Relaxed surfaces of WTe (P63/m)

Miller indices refer to the conventional cell with roughly a = 9.0 Å, c = 4.6 Å. A slab's termination, or an adsorbate's site, needn't be the most stable one. Unless it was free, the lattice is the bulk crystal's, which may come from another functional.

A (12-30) slab (24 Te and 24 W atoms), relaxed in r2SCAN+rVV10:
48
Lattice="4.5197 0 0 0 24.1938 0 0 0 30.2579" pbc="T T F"
Te 3.39 17.617 7.378
Te 1.13 14.62 8.737
W 1.13 17.436 9.111
Te 1.13 20.287 9.293
W 3.39 16.044 9.744
W 3.39 18.696 10.002
Te 3.39 2.029 10.404
W 1.13 15.889 11.275
W 1.13 18.549 11.535
Te 1.13 23.246 11.785
Te 3.39 14.304 11.997
W 1.13 1.873 12.147
W 3.39 17.138 12.181
Te 1.13 4.722 12.299
Te 3.39 19.954 12.561
W 3.39 0.477 12.78
W 3.39 3.137 13.019
Te 3.39 10.669 13.314
Te 1.13 16.969 13.908
W 1.13 0.328 14.326
W 1.13 2.993 14.553
Te 1.13 7.695 14.691
Te 3.39 22.935 15.037
W 1.13 10.515 15.054
W 3.39 1.582 15.203
Te 1.13 13.355 15.221
Te 3.39 4.401 15.567
W 3.39 9.104 15.705
W 3.39 11.769 15.932
Te 3.39 19.322 16.35
Te 1.13 1.428 16.944
W 1.13 8.96 17.239
W 1.13 11.62 17.478
Te 1.13 16.337 17.697
Te 3.39 7.375 17.958
W 3.39 10.224 18.111
W 1.13 19.153 18.077
Te 1.13 21.986 18.261
Te 3.39 13.044 18.473
W 3.39 17.741 18.723
W 3.39 20.402 18.983
Te 1.13 10.068 19.854
W 1.13 17.595 20.256
W 1.13 20.246 20.514
Te 3.39 16.004 20.965
W 3.39 18.855 21.147
Te 3.39 21.671 21.521
Te 1.13 18.674 22.88

A (13-40) slab (30 Te and 30 W atoms), relaxed in r2SCAN+rVV10:
60
Lattice="4.5197 0 0 0 32.9706 0 0 0 30.0916" pbc="T T F"
Te 3.39 26.763 7.354
Te 1.13 23.881 8.942
W 1.13 26.718 9.096
Te 1.13 29.574 9.056
Te 3.39 2.59 9.704
W 3.39 25.38 9.836
W 3.39 28.043 9.887
Te 1.13 32.701 11.313
Te 1.13 5.421 11.377
W 1.13 25.344 11.375
W 1.13 28.016 11.426
W 1.13 2.57 11.452
Te 3.39 11.302 11.769
W 3.39 1.229 12.194
W 3.39 3.9 12.224
Te 3.39 23.82 12.217
W 3.39 26.659 12.181
Te 3.39 29.495 12.34
Te 1.13 14.214 13.318
Te 1.13 8.527 13.498
W 1.13 11.37 13.519
W 1.13 1.201 13.746
W 1.13 3.876 13.762
Te 3.39 20.321 13.823
Te 1.13 26.626 13.915
W 3.39 12.724 14.227
W 3.39 10.048 14.32
W 3.39 2.521 14.522
Te 3.39 32.647 14.579
Te 3.39 5.36 14.665
Te 1.13 17.466 15.426
Te 1.13 23.149 15.512
W 1.13 20.305 15.569
W 1.13 12.777 15.772
W 1.13 10.102 15.864
Te 3.39 29.17 16.176
Te 1.13 2.505 16.269
W 3.39 18.95 16.33
W 3.39 21.625 16.345
W 3.39 11.456 16.573
Te 3.39 14.299 16.593
Te 3.39 8.612 16.773
Te 1.13 26.301 17.752
W 1.13 18.925 17.868
W 1.13 21.597 17.897
W 1.13 29.138 17.911
Te 1.13 31.976 17.874
Te 1.13 11.524 18.323
W 3.39 20.256 18.64
Te 3.39 17.405 18.714
W 3.39 27.781 18.665
W 3.39 30.453 18.717
Te 3.39 23.095 18.779
W 1.13 27.753 20.205
W 1.13 30.417 20.256
Te 1.13 20.235 20.388
Te 3.39 26.222 21.036
W 3.39 29.079 20.995
Te 3.39 31.915 21.149
Te 1.13 29.033 22.737

A (11-20) slab (18 Te and 18 W atoms), relaxed in r2SCAN+rVV10:
36
Lattice="4.5197 0 0 0 15.8386 0 0 0 30.1912" pbc="T T F"
Te 3.39 8.825 7.379
Te 1.13 5.631 8.169
W 1.13 8.332 9.051
W 3.39 6.847 9.42
Te 1.13 11.102 9.748
W 3.39 9.408 10.156
W 1.13 6.417 10.896
Te 3.39 4.727 11.318
W 1.13 8.985 11.637
Te 3.39 0.91 11.936
W 3.39 7.479 12.013
Te 1.13 13.566 12.739
Te 3.39 10.181 12.9
W 1.13 0.433 13.615
Te 1.13 7 13.682
W 3.39 14.774 13.992
Te 1.13 3.193 14.313
W 3.39 1.504 14.714
W 1.13 14.335 15.477
Te 3.39 12.645 15.878
W 1.13 1.065 16.199
Te 3.39 8.839 16.509
W 3.39 15.406 16.576
Te 1.13 5.658 17.291
Te 3.39 2.272 17.452
W 1.13 8.36 18.178
Te 1.13 14.928 18.255
W 3.39 6.853 18.554
Te 1.13 11.112 18.873
W 3.39 9.422 19.295
W 1.13 6.43 20.035
Te 3.39 4.736 20.443
W 1.13 8.991 20.771
W 3.39 7.507 21.14
Te 3.39 10.207 22.022
Te 1.13 7.014 22.812

A (21-30) slab (24 Te and 24 W atoms), relaxed in r2SCAN+rVV10:
48
Lattice="4.5197 0 0 0 24.1938 0 0 0 29.5676" pbc="T T F"
Te 3.39 17.03 7.381
Te 1.13 13.746 7.562
W 1.13 16.234 8.932
W 3.39 14.707 9.017
Te 1.13 18.827 10.134
W 3.39 17.088 10.218
Te 3.39 8.419 10.403
W 1.13 14.008 10.387
Te 3.39 12.269 10.487
Te 1.13 5.134 10.578
W 1.13 16.394 11.594
W 3.39 14.843 11.681
W 3.39 6.085 12.041
W 1.13 7.616 11.954
Te 3.39 17.332 13.057
W 3.39 8.464 13.241
Te 1.13 10.196 13.17
Te 1.13 14.06 13.232
Te 3.39 23.968 13.315
W 1.13 5.371 13.409
Te 3.39 3.633 13.481
Te 1.13 20.69 13.492
W 1.13 7.743 14.613
W 3.39 6.199 14.699
W 1.13 23.179 14.869
W 3.39 21.635 14.954
Te 1.13 1.551 16.087
Te 3.39 8.688 16.076
W 3.39 24.007 16.159
Te 1.13 5.41 16.253
Te 3.39 15.318 16.336
W 1.13 20.915 16.326
Te 3.39 19.182 16.397
Te 1.13 12.046 16.51
W 1.13 23.293 17.527
W 3.39 21.762 17.613
W 1.13 14.535 17.886
W 3.39 12.985 17.974
Te 3.39 0.051 18.99
Te 1.13 17.109 19.08
W 3.39 15.37 19.18
Te 1.13 20.959 19.165
W 1.13 12.291 19.35
Te 3.39 10.551 19.433
W 3.39 13.144 20.636
W 1.13 14.671 20.55
Te 3.39 15.632 22.006
Te 1.13 12.348 22.186

A (10-10) slab (12 Te and 12 W atoms), relaxed in r2SCAN+rVV10:
24
Lattice="4.5197 0 0 0 9.1444 0 0 0 29.0344" pbc="T T F"
Te 3.39 3.791 7.368
Te 1.13 6.953 8.281
W 1.13 4.21 9.063
W 3.39 5.688 9.48
Te 1.13 1.424 9.638
W 3.39 3.095 10.121
W 1.13 6.062 10.975
Te 3.39 7.724 11.476
W 1.13 3.456 11.621
W 3.39 4.94 12.047
Te 3.39 2.2 12.824
Te 1.13 5.356 13.737
Te 3.39 8.361 15.297
Te 1.13 2.372 16.21
W 1.13 8.777 16.987
W 3.39 1.116 17.413
Te 1.13 5.992 17.559
W 3.39 7.655 18.059
W 1.13 1.477 18.913
Te 3.39 3.148 19.396
W 1.13 8.029 19.555
W 3.39 0.363 19.971
Te 3.39 6.764 20.753
Te 1.13 0.781 21.666
